Relaxed structures from a DFT study of the asymmetric 61.9° grain boundary (1 -5 5)/(-7 -1 1) (Σ17) in CsCl-type OsAl

They can include metastable forms and reference structures, such as a clean host or a free molecule. Learned potentials proposed many of the starting structures, and made any amorphous part.

A form of the boundary (150 Al and 150 Os atoms), relaxed in r2SCAN:
300
Lattice="8.4784 0 0.0005 2.1196 15.137 -0.0055 -2.1237 -4.8406 32.3489" pbc="T T T"
Al 0 0 0
Al 4.239 0 0
Os 6.358 1.455 0.149
Os 2.119 1.46 0.178
Al 4.24 2.908 0.278
Al 8.476 2.906 0.279
Os 2.118 4.371 0.538
Os 6.359 4.378 0.529
Al 4.237 5.879 0.715
Al 8.479 5.883 0.709
Os 2.119 7.435 1.046
Os 6.357 7.441 1.038
Al 4.236 8.993 1.277
Al 8.48 8.992 1.268
Os 2.116 10.423 1.623
Os 6.361 10.417 1.621
Al 4.24 11.882 1.805
Al 8.477 11.894 1.808
Os 2.125 13.35 2.01
Os 6.352 13.35 2.009
Al 8.477 14.816 2.123
Al 2.119 -0.303 2.172
Os 4.243 1.172 2.305
Os 8.471 1.17 2.305
Al 2.118 2.633 2.514
Al 6.357 2.637 2.473
Os 4.241 4.081 2.532
Os 8.472 4.081 2.53
Al 6.357 5.604 2.74
Al 2.118 5.587 2.758
Os 4.234 7.165 2.978
Os 8.479 7.165 2.974
Al 2.118 8.633 3.474
Al 6.357 8.621 3.472
Os 4.241 10.094 3.726
Os 8.474 10.096 3.718
Al 2.114 11.551 4.085
Al 6.362 11.552 4.083
Os 4.238 13.032 4.131
Os 8.477 13.053 4.132
Al -0.002 -0.613 4.253
Al 4.238 -0.613 4.251
Os 6.357 0.954 4.413
Os 2.117 0.929 4.478
Al 4.208 2.481 4.558
Al 8.506 2.481 4.558
Al 4.236 5.357 4.579
Al 8.478 5.359 4.577
Os 6.357 3.924 4.819
Os 2.117 3.981 4.799
Os 2.118 6.646 5.098
Os 6.357 6.614 5.087
Al 4.242 8.112 5.342
Al 8.472 8.115 5.337
Al 4.236 11.29 6.034
Al 8.478 11.288 6.022
Os 2.117 9.57 6.079
Os 6.357 9.557 6.078
Al 2.12 -0.781 6.265
Al 6.357 -0.74 6.273
Os -0.067 0.76 6.481
Os 4.304 0.761 6.481
Os 2.119 12.92 6.545
Os 6.359 12.916 6.543
Al 2.118 2.278 6.643
Os 6.359 2.376 6.681
Os 4.242 5.027 6.944
Os 8.47 5.028 6.943
Al 6.36 6.954 7.447
Al 2.122 6.928 7.465
Al 4.233 9.06 7.857
Al 8.482 9.06 7.855
Os 4.266 2.638 8.082
Os 8.451 2.637 8.083
Al 2.117 10.985 8.22
Al 6.361 10.988 8.217
Os 2.118 4.409 8.377
Os 6.358 4.515 8.405
Al 4.237 13.014 8.548
Al 8.477 13.005 8.551
Al 0.021 0.02 8.949
Al 4.213 0.023 8.949
Os 4.246 6.602 8.881
Os 8.473 6.601 8.879
Os 2.118 8.668 9.245
Os 6.358 8.676 9.235
Al 6.357 2.149 9.519
Al 2.12 2.117 9.552
Os 4.239 10.759 9.715
Os 8.478 10.753 9.721
Al 4.231 4.309 10.027
Al 8.485 4.308 10.028
Os 2.118 12.831 9.954
Os 6.358 12.833 9.954
Al 2.12 6.314 10.341
Os 2.117 -0.265 10.448
Os 6.356 -0.249 10.436
Al 6.359 6.344 10.372
Al 4.241 8.422 10.773
Al 8.475 8.418 10.774
Os -0.006 1.841 10.862
Os 4.244 1.841 10.865
Al 2.121 10.483 11.146
Al 6.356 10.483 11.143
Os 2.118 3.961 11.381
Os 6.358 3.968 11.367
Al 4.237 12.559 11.536
Al 8.477 12.567 11.529
Os 4.233 6.064 11.825
Os 8.484 6.062 11.827
Al -0.004 -0.534 11.916
Al 4.238 -0.535 11.916
Os 2.119 8.121 12.227
Os 6.358 8.129 12.237
Al 2.118 1.564 12.357
Al 6.359 1.571 12.367
Os 4.239 10.197 12.638
Os 8.477 10.2 12.636
Al -0.004 3.626 12.818
Al 4.241 3.629 12.819
Os 2.116 12.259 13.023
Os 6.358 12.259 13.022
Al 2.119 5.744 13.27
Al 6.357 5.746 13.262
Os 2.118 -0.802 13.425
Os 6.358 -0.803 13.422
Al 4.237 7.833 13.698
Al 8.48 7.834 13.698
Os 0.002 1.253 13.838
Os 4.236 1.254 13.837
Al 2.118 9.9 14.096
Al 6.358 9.904 14.101
Os 2.118 3.351 14.273
Os 6.358 3.361 14.278
Al 4.238 11.977 14.497
Al 8.477 11.978 14.499
Os 4.24 5.438 14.717
Os 8.475 5.438 14.716
Al -0.001 -1.106 14.897
Al 4.238 -1.103 14.896
Os 6.359 7.527 15.149
Os 2.12 7.527 15.151
Al 2.119 0.978 15.311
Al 6.357 0.981 15.304
Os 4.236 9.609 15.568
Os 8.479 9.609 15.569
Al 0 3.048 15.734
Al 4.236 3.047 15.733
Os 2.119 11.67 15.976
Os 6.358 11.675 15.976
Al 2.118 5.139 16.17
Al 6.358 5.145 16.177
Os 2.119 -1.39 16.371
Os 6.357 -1.386 16.371
Al 4.241 7.237 16.614
Al 8.477 7.237 16.613
Os -0.003 0.675 16.779
Os 4.241 0.675 16.779
Al 2.119 9.303 17.043
Al 6.357 9.307 17.036
Os 2.118 2.757 17.198
Os 6.357 2.757 17.196
Al 8.477 11.39 17.45
Al 4.239 11.388 17.451
Os 0.001 4.847 17.631
Os 4.237 4.846 17.63
Al -0.001 -1.693 17.848
Al 4.238 -1.692 17.85
Os 2.119 6.923 18.069
Os 6.358 6.933 18.074
Al 2.118 0.38 18.246
Al 6.359 0.384 18.251
Os 4.241 9.03 18.511
Os 8.475 9.032 18.509
Al -0.003 2.45 18.649
Al 4.24 2.452 18.649
Os 2.119 11.087 18.925
Os 6.359 11.086 18.922
Al 2.119 4.538 19.086
Al 6.357 4.54 19.077
Os 2.118 -1.975 19.325
Os 6.36 -1.974 19.324
Al 4.235 6.655 19.528
Al 8.481 6.658 19.529
Os -0.001 0.084 19.712
Os 4.237 0.087 19.71
Al 2.118 8.713 19.98
Al 6.358 8.721 19.99
Os 2.118 2.155 20.11
Os 6.358 2.163 20.12
Al 4.238 10.819 20.431
Al 8.481 10.819 20.431
Os -0.007 4.222 20.52
Os 4.244 4.221 20.522
Al 0 -2.283 20.818
Al 4.239 -2.274 20.811
Os 2.119 6.317 20.981
Os 6.358 6.324 20.966
Al 2.12 -0.199 21.204
Al 6.356 -0.198 21.201
Os 4.232 8.443 21.483
Os 8.483 8.444 21.485
Al 0.001 1.866 21.573
Al 4.236 1.862 21.575
Os 2.12 10.533 21.911
Os 6.359 10.549 21.899
Al 2.117 3.94 21.975
Al 6.357 3.97 22.006
Al -0.008 5.976 22.32
Al 4.246 5.975 22.32
Os 2.118 -2.549 22.393
Os 6.358 -2.547 22.393
Os -0.001 -0.469 22.626
Os 4.238 -0.475 22.632
Al 2.119 8.135 22.828
Al 6.357 8.167 22.795
Os 2.118 1.609 23.113
Os 6.358 1.616 23.102
Al 4.263 10.261 23.398
Al 8.456 10.264 23.399
Os 0.003 3.683 23.468
Os 4.23 3.682 23.466
Al 0 -2.72 23.796
Al 4.239 -2.73 23.799
Os 2.119 5.769 23.942
Os 6.358 5.875 23.97
Al 2.115 -0.703 24.13
Al 6.36 -0.701 24.127
Os 0.026 7.647 24.264
Os 4.211 7.646 24.265
Al -0.006 1.224 24.492
Al 4.244 1.224 24.491
Al 2.117 3.33 24.9
Al 6.355 3.356 24.882
Os 0.006 5.257 25.404
Os 4.234 5.257 25.403
Os 2.117 7.909 25.667
Al 6.358 8.007 25.704
Os 2.117 -2.631 25.804
Os 6.358 -2.636 25.802
Os 4.172 9.523 25.866
Os 8.544 9.524 25.866
Al 2.119 11.024 26.074
Al 6.356 11.065 26.082
Al -0.001 -1.004 26.325
Al 4.24 -1.006 26.313
Os 2.12 0.728 26.269
Os 6.36 0.714 26.268
Al 0.004 2.169 27.01
Al 4.235 2.172 27.005
Os 6.359 3.638 27.249
Os 2.119 3.67 27.26
Os 6.36 6.303 27.548
Os 2.119 6.361 27.528
Al -0.001 4.925 27.77
Al 4.241 4.927 27.768
Al -0.03 7.804 27.789
Al 4.268 7.804 27.789
Os 2.12 9.33 27.935
Os 6.359 9.355 27.869
Al 4.238 10.897 28.096
Al 8.479 10.897 28.095
Os -0.001 -2.768 28.215
Os 4.238 -2.748 28.216
Al 2.115 -1.268 28.264
Al 6.362 -1.266 28.262
Os 0.002 0.189 28.629
Os 4.236 0.191 28.621
Al 2.119 1.663 28.876
Al 6.358 1.651 28.873
Os -0.003 3.119 29.373
Os 4.242 3.119 29.369
Al 2.12 4.68 29.607
Al 6.359 4.697 29.59
Os 0.005 6.203 29.817
Os 4.235 6.204 29.815
Al 6.359 7.651 29.833
Al 2.119 7.647 29.875
Os 0.005 9.115 30.042
Os 4.233 9.113 30.042
Al 2.119 10.605 30.219
Al 6.357 10.587 30.175
Os 2.125 -3.066 30.338
Os 6.351 -3.066 30.337
Al 0 -1.61 30.539
Al 4.237 -1.598 30.542
Os 2.115 -0.133 30.727
Os 6.36 -0.139 30.724
Al -0.004 1.292 31.08
Al 4.24 1.291 31.07
Os 2.119 2.843 31.31
Os 6.358 2.849 31.301
Al -0.002 4.402 31.638
Al 4.239 4.405 31.632
Os 2.118 5.906 31.818
Os 6.359 5.914 31.81
Al 0.001 7.378 32.069
Al 4.236 7.376 32.069
Os 2.119 8.829 32.199
Os 6.357 8.824 32.169

A form of the boundary (146 Al and 146 Os atoms), relaxed in r2SCAN:
292
Lattice="8.4784 0 -0.002 2.1196 15.137 -0.0106 2.1264 5.2401 31.4907" pbc="T T T"
Os 4.24 15.136 -0.001
Al 4.239 1.461 0.259
Al 8.478 1.46 0.265
Os 2.12 2.972 0.523
Os 6.357 2.973 0.524
Al 4.239 4.476 0.646
Al 8.478 4.472 0.66
Os 2.12 5.921 0.916
Os 6.358 5.921 0.92
Al 4.237 7.401 0.997
Al 8.479 7.402 1.009
Os 2.12 8.894 1.236
Os 6.356 8.893 1.261
Al 4.238 10.424 1.378
Al 8.477 10.424 1.38
Os 2.118 11.907 1.62
Os 6.357 11.906 1.635
Al 4.238 13.359 1.831
Al 8.476 13.359 1.832
Os 6.357 14.774 2.09
Os 10.596 14.775 2.092
Al 2.118 1.15 2.343
Al 6.358 1.149 2.343
Os 4.239 2.697 2.53
Os 8.479 2.695 2.539
Al 2.119 4.17 2.908
Al 6.36 4.17 2.907
Os 4.238 5.645 2.994
Os 8.479 5.643 3.003
Al 2.118 7.111 3.224
Al 6.359 7.102 3.245
Os 4.245 8.62 3.21
Os 8.471 8.622 3.213
Al 2.119 10.137 3.416
Al 6.358 10.161 3.461
Os 4.227 11.639 3.711
Os 8.487 11.639 3.711
Al 2.118 13.034 4.065
Al 6.357 13.033 4.092
Al 4.237 0.838 4.229
Al 8.476 0.84 4.238
Os 4.237 14.491 4.266
Os 8.477 14.492 4.266
Os 2.123 2.296 4.724
Os 6.351 2.297 4.723
Al 4.236 3.853 4.845
Al 8.477 3.842 4.854
Al 4.232 7.016 5.149
Al 8.482 7.02 5.152
Al 4.247 9.842 5.348
Al 8.468 9.842 5.349
Os 2.115 5.442 5.409
Os 6.359 5.436 5.413
Os 2.119 8.516 5.407
Os 6.357 8.504 5.436
Os 2.119 11.126 5.881
Os 6.358 11.137 5.892
Al 4.268 12.614 6.113
Al 8.447 12.613 6.113
Os 4.239 1.656 6.636
Os 8.479 1.666 6.649
Al 4.221 15.473 6.559
Al 8.496 15.473 6.558
Al 6.357 3.345 6.915
Al 2.122 3.35 6.914
Os 10.597 13.959 7.002
Os 6.357 14.054 6.974
Al 4.239 5.415 7.245
Al 8.479 5.419 7.245
Al 2.117 7.436 7.577
Al 6.355 7.364 7.564
Os 4.154 9.591 7.794
Os 8.564 9.593 7.794
Os 2.119 11.551 8.272
Al 6.36 11.665 8.294
Os 4.239 3.152 8.426
Os 8.477 3.161 8.441
Os 2.12 5.131 8.648
Os 6.361 5.115 8.663
Al 4.246 13.714 8.752
Al 8.471 13.713 8.752
Os 4.232 7.305 9.046
Os 8.481 7.308 9.047
Al 6.357 15.715 9.171
Al 10.598 15.721 9.162
Os 6.36 9.31 9.303
Os 2.12 9.258 9.454
Al 2.125 2.73 9.781
Al 6.351 2.722 9.785
Os 4.181 11.294 9.757
Os 8.537 11.295 9.759
Os 6.359 13.368 10.149
Os 10.598 13.38 10.146
Al 4.237 4.952 10.24
Al 8.481 4.963 10.245
Al 6.358 6.939 10.527
Al 2.119 6.882 10.559
Os 4.228 15.469 10.68
Os 8.487 15.468 10.681
Al 4.268 8.996 10.978
Al 8.449 8.998 10.979
Os 4.236 2.41 11.108
Os 8.479 2.419 11.098
Al 6.357 11.042 11.307
Al 2.118 11.06 11.349
Os 2.12 4.538 11.619
Os 6.359 4.551 11.61
Al 4.24 13.127 11.708
Al 8.476 13.128 11.71
Os 4.243 6.648 12.042
Os 8.474 6.652 12.045
Al 6.358 15.169 12.128
Al 10.598 15.193 12.161
Os 2.119 8.697 12.386
Os 6.358 8.7 12.41
Al 2.117 2.151 12.597
Al 6.36 2.16 12.592
Os 4.245 10.786 12.789
Os 8.47 10.787 12.789
Al 4.242 4.226 13.037
Al 8.476 4.23 13.036
Os 6.357 12.84 13.193
Os 10.597 12.847 13.191
Al 2.12 6.328 13.478
Al 6.358 6.325 13.478
Os 4.244 14.915 13.635
Os 8.472 14.919 13.635
Al 4.234 8.42 13.891
Al 8.483 8.423 13.893
Os 6.361 16.991 14.063
Os 10.596 16.999 14.067
Al 2.119 10.474 14.271
Al 6.359 10.481 14.274
Os 2.118 3.945 14.506
Os 6.359 3.944 14.506
Al 4.24 12.548 14.677
Al 8.476 12.55 14.676
Os 4.238 6.028 14.935
Os 8.479 6.029 14.935
Al 6.358 14.618 15.094
Al 10.597 14.623 15.09
Os 6.358 8.108 15.347
Os 2.119 8.106 15.351
Al 4.24 16.705 15.527
Al 8.478 16.708 15.533
Os 4.24 10.177 15.747
Os 8.484 10.2 15.731
Al 4.246 3.669 15.945
Al 8.485 3.672 15.951
Os 6.366 12.269 16.131
Os 10.605 12.271 16.127
Al 2.127 5.754 16.388
Al 6.367 5.759 16.384
Os 4.245 14.348 16.543
Os 8.486 14.349 16.543
Al 4.248 7.827 16.802
Al 8.484 7.829 16.801
Os 6.366 16.433 16.972
Os 10.606 16.432 16.972
Al 6.366 9.896 17.204
Al 10.605 9.903 17.207
Os 2.128 3.378 17.411
Os 6.364 3.386 17.415
Al 4.242 11.954 17.585
Al 8.491 11.957 17.587
Os 4.252 5.458 17.843
Os 8.481 5.462 17.843
Al 10.604 14.049 18
Al 6.367 14.052 18
Os 2.127 7.53 18.287
Os 6.367 7.537 18.285
Al 4.249 16.147 18.442
Al 8.483 16.151 18.441
Os 4.255 9.59 18.689
Os 8.479 9.591 18.689
Al 6.364 18.217 18.886
Al 10.607 18.226 18.881
Os 6.366 11.677 19.068
Os 10.605 11.68 19.092
Al 2.127 5.185 19.317
Al 6.366 5.208 19.35
Os 4.25 13.725 19.433
Os 8.481 13.73 19.436
Al 4.248 7.25 19.768
Al 8.485 7.25 19.77
Os 6.366 15.826 19.868
Os 10.605 15.839 19.859
Al 10.606 9.317 20.129
Al 6.367 9.335 20.171
Os 4.245 17.958 20.38
Os 8.488 17.967 20.37
Al 4.276 11.379 20.499
Al 8.456 11.381 20.5
Os 4.237 4.909 20.797
Os 8.496 4.908 20.798
Al 10.606 13.495 20.919
Al 6.367 13.438 20.951
Al 4.243 15.414 21.233
Al 8.488 15.425 21.238
Os 2.127 6.997 21.332
Os 6.366 7.009 21.329
Os 4.188 9.082 21.719
Os 8.543 9.083 21.721
Al 10.599 17.647 21.697
Al 6.373 17.655 21.693
Os 10.605 11.119 22.024
Os 6.364 11.067 22.175
Al 2.126 4.656 22.316
Al 6.367 4.662 22.307
Os 4.243 13.069 22.431
Os 8.492 13.072 22.432
Al 4.253 6.664 22.726
Al 8.479 6.663 22.726
Os 10.605 15.246 22.83
Os 6.364 15.262 22.815
Os 4.247 17.216 23.037
Os 8.486 17.225 23.052
Al 6.365 8.712 23.184
Os 10.606 8.826 23.206
Os 4.16 10.784 23.684
Os 8.571 10.786 23.684
Al 10.608 12.941 23.901
Al 6.369 13.013 23.914
Al 4.245 14.958 24.233
Al 8.485 14.962 24.233
Os 6.367 6.323 24.504
Os 2.127 6.418 24.476
Al 6.368 17.032 24.563
Al 10.603 17.027 24.564
Os 4.246 18.711 24.829
Os 8.485 18.721 24.842
Al 4.229 4.904 24.92
Al 8.503 4.904 24.919
Al 4.277 7.764 25.365
Al 8.456 7.763 25.365
Os 6.367 9.24 25.586
Os 10.606 9.251 25.597
Os 6.367 11.873 26.042
Al 4.256 10.535 26.129
Al 8.477 10.535 26.13
Os 10.605 11.861 26.071
Os 6.366 14.941 26.065
Os 10.609 14.935 26.069
Al 4.242 13.357 26.326
Al 8.492 13.362 26.329
Al 4.247 16.535 26.624
Al 8.488 16.524 26.633
Os 6.374 18.08 26.755
Os 10.601 18.081 26.754
Os 4.248 5.885 27.212
Os 8.488 5.886 27.212
Al 4.248 19.537 27.24
Al 8.487 19.54 27.249
Al 6.367 7.344 27.386
Al 10.607 7.343 27.413
Os 4.238 8.738 27.767
Os 8.497 8.738 27.767
Al 6.366 10.216 28.017
Al 10.605 10.24 28.062
Al 6.365 13.275 28.233
Os 4.253 11.755 28.265
Os 8.479 11.757 28.268
Al 10.606 13.266 28.254
Os 4.245 14.734 28.475
Os 8.486 14.732 28.484
Al 6.364 16.207 28.571
Al 10.606 16.207 28.57
Os 4.246 17.683 28.939
Os 8.485 17.68 28.948
Al 6.366 19.228 29.135
Al 10.606 19.227 29.135
Os 2.128 5.603 29.386
Os 6.367 5.603 29.388
Al 4.248 7.018 29.646
Al 8.486 7.018 29.647
Os 6.368 8.471 29.843
Os 10.606 8.47 29.858
Al 4.248 9.953 30.098
Al 8.486 9.953 30.1
Os 6.368 11.484 30.217
Os 10.605 11.483 30.242
Al 4.246 12.975 30.469
Al 8.487 12.976 30.481
Os 6.367 14.456 30.558
Os 10.604 14.456 30.562
Al 4.247 15.905 30.818
Al 8.486 15.901 30.832
Os 6.368 17.404 30.954
Os 10.604 17.405 30.955
Al 4.246 18.917 31.213
Al 8.486 18.916 31.219
Os 8.484 5.241 31.479
